Relaxed structures from a DFT study of one Li atom on free-standing pristine monolayer 1T-SnS2

They can include metastable forms and reference structures, such as a clean host or a free molecule. Learned potentials proposed many of the starting structures, and made any amorphous part.

A slab (LiS32Sn16, net moment 1 μB), relaxed in r2SCAN+rVV10:
49
Lattice="14.6204 0 0 -7.3102 12.6617 0 0 0 17" pbc="T T F"
S 0.932 2.678 6.347
S 11.858 2.679 6.348
S 4.6 2.655 6.402
S 8.187 2.655 6.401
S -0.917 5.766 6.44
S 2.751 5.815 6.407
S 6.393 5.785 6.401
S 10.039 5.815 6.408
S -2.76 8.98 6.439
S 0.928 8.981 6.437
S 4.546 8.965 6.406
S 8.243 8.966 6.408
S -4.584 12.113 6.436
S -0.917 12.132 6.435
S 2.751 12.113 6.432
S 6.395 12.085 6.355
Sn -0.915 1.586 7.65
Sn 2.77 1.604 7.857
Sn 6.394 1.584 7.889
Sn 10.019 1.603 7.854
Sn 0.944 4.764 7.863
Sn 4.578 4.756 7.874
Sn 8.21 4.756 7.872
Sn 11.846 4.764 7.864
Sn -0.915 7.917 7.91
Sn 2.74 7.914 7.892
Sn 6.395 7.902 7.875
Sn 10.049 7.914 7.895
Sn 4.567 11.046 7.861
Sn 8.222 11.047 7.863
Sn -2.74 11.079 7.909
Sn 0.908 11.078 7.905
S 0.846 0.549 9.298
S 11.944 0.549 9.295
S -0.915 3.632 9.302
S 2.738 3.719 9.341
S 6.394 3.697 9.347
S 10.054 3.717 9.339
S 6.396 10.057 9.341
S 4.578 0.529 9.359
S 8.212 0.528 9.357
S -2.766 6.831 9.364
S 0.936 6.833 9.363
S 4.553 6.848 9.351
S 8.237 6.848 9.352
S -4.586 10.032 9.362
S -0.914 10.046 9.38
S 2.754 10.032 9.358
Li 13.703 1.56 10.653

A slab (LiS32Sn16, net moment 1 μB), relaxed in r2SCAN+rVV10:
49
Lattice="14.6204 0 0 -7.3102 12.6617 0 0 0 17" pbc="T T F"
S 0.938 2.666 6.383
S 4.634 2.678 6.354
S 8.23 2.678 6.354
S 11.926 2.665 6.384
S -0.879 5.802 6.393
S 2.775 5.827 6.385
S 6.432 5.792 6.354
S 10.088 5.827 6.385
S -2.727 9.003 6.393
S 0.97 9.004 6.394
S 4.594 8.999 6.385
S 8.269 8.998 6.384
S -4.534 12.144 6.383
S 2.779 12.144 6.385
S -0.878 12.154 6.385
S 6.431 12.156 6.385
Sn -0.878 1.622 7.818
Sn 2.821 1.631 7.815
Sn 6.432 1.605 7.837
Sn 10.042 1.631 7.816
Sn 4.604 4.771 7.838
Sn 8.259 4.771 7.838
Sn 6.432 7.885 7.816
Sn -6.346 11.093 7.818
Sn 4.59 11.093 7.821
Sn -2.708 4.777 7.856
Sn 0.951 4.777 7.857
Sn -4.529 7.931 7.856
Sn -0.879 7.936 7.861
Sn 2.772 7.931 7.858
Sn -2.7 11.1 7.857
Sn 0.942 11.1 7.857
S 0.909 0.527 9.331
S 4.621 0.548 9.313
S 8.241 0.548 9.314
S 11.956 0.527 9.333
S -0.879 3.702 9.315
S 2.784 3.732 9.313
S 6.432 3.716 9.3
S 10.08 3.732 9.313
S -2.726 6.87 9.33
S 0.968 6.869 9.33
S 4.594 6.866 9.314
S 8.27 6.867 9.313
S -4.546 10.053 9.314
S -0.879 10.069 9.33
S 2.788 10.053 9.316
S 6.433 10.094 9.333
Li 6.433 12.157 10.646
